Relaxed surfaces of ReAl (P4/nmm)

Miller indices refer to the conventional cell with roughly a = 3.1 Å, c = 6.0 Å. A slab's termination, or an adsorbate's site, needn't be the most stable one. Unless it was free, the lattice is the bulk crystal's, which may come from another functional.

A (001) slab (4 Al and 4 Re atoms), relaxed in RPBE:
8
Lattice="3.1148 0 0 0 3.1148 0 0 0 25.0029" pbc="T T F"
Al 2.336 2.336 7.302
Re 0.779 0.779 8.686
Re 2.336 2.336 10.295
Al 0.779 0.779 11.726
Al 2.336 2.336 13.277
Re 0.779 0.779 14.708
Re 2.336 2.336 16.317
Al 0.779 0.779 17.7

A (001) slab with H added as an adsorbate (16 Al, 1 H and 16 Re atoms), relaxed in RPBE with the first 20 atoms held:
33
Lattice="6.2296 0 0 0 6.2296 0 0 0 25.0029" pbc="T T F"
Al 2.336 2.336 6.052
Al 5.451 2.336 6.052
Al 2.336 5.451 6.052
Al 5.451 5.451 6.052
Re 0.779 0.779 7.436
Re 3.894 0.779 7.436
Re 0.779 3.894 7.436
Re 3.894 3.894 7.436
Re 2.336 2.336 9.045
Re 5.451 2.336 9.045
Re 2.336 5.451 9.045
Re 5.451 5.451 9.045
Al 0.779 0.779 10.476
Al 3.894 0.779 10.476
Al 0.779 3.894 10.476
Al 3.894 3.894 10.476
Al 2.336 2.336 12.027
Al 5.451 2.336 12.027
Al 2.336 5.451 12.027
Al 5.451 5.451 12.027
Re 3.894 0.779 13.448
Re 0.779 3.894 13.448
Re 0.779 0.779 13.452
Re 3.894 3.894 13.459
Re 2.316 2.316 15.051
Re 5.472 2.316 15.051
Re 2.316 5.472 15.051
Re 5.471 5.471 15.051
Al 3.894 0.779 16.445
Al 0.779 3.894 16.445
Al 3.893 3.893 16.413
Al 0.779 0.779 16.767
H 0.779 0.779 18.38

A (001) slab with CH3 added as an adsorbate (16 Al, 1 C, 3 H and 16 Re atoms), relaxed in RPBE with the first 20 atoms held:
36
Lattice="6.2296 0 0 0 6.2296 0 0 0 25.0029" pbc="T T F"
Al 2.336 2.336 6.052
Al 5.451 2.336 6.052
Al 2.336 5.451 6.052
Al 5.451 5.451 6.052
Re 0.779 0.779 7.436
Re 3.894 0.779 7.436
Re 0.779 3.894 7.436
Re 3.894 3.894 7.436
Re 2.336 2.336 9.045
Re 5.451 2.336 9.045
Re 2.336 5.451 9.045
Re 5.451 5.451 9.045
Al 0.779 0.779 10.476
Al 3.894 0.779 10.476
Al 0.779 3.894 10.476
Al 3.894 3.894 10.476
Al 2.336 2.336 12.027
Al 5.451 2.336 12.027
Al 2.336 5.451 12.027
Al 5.451 5.451 12.027
Re 3.894 0.779 13.446
Re 0.779 3.894 13.446
Re 0.779 0.779 13.453
Re 3.894 3.894 13.46
Re 2.316 2.315 15.049
Re 5.472 2.315 15.049
Re 2.315 5.472 15.05
Re 5.472 5.472 15.05
Al 3.894 0.778 16.43
Al 0.779 3.892 16.43
Al 3.893 3.893 16.409
Al 0.779 0.774 16.797
C 0.782 0.771 18.812
H 1.7 1.22 19.223
H 6.165 1.343 19.225
H 0.712 5.982 19.225
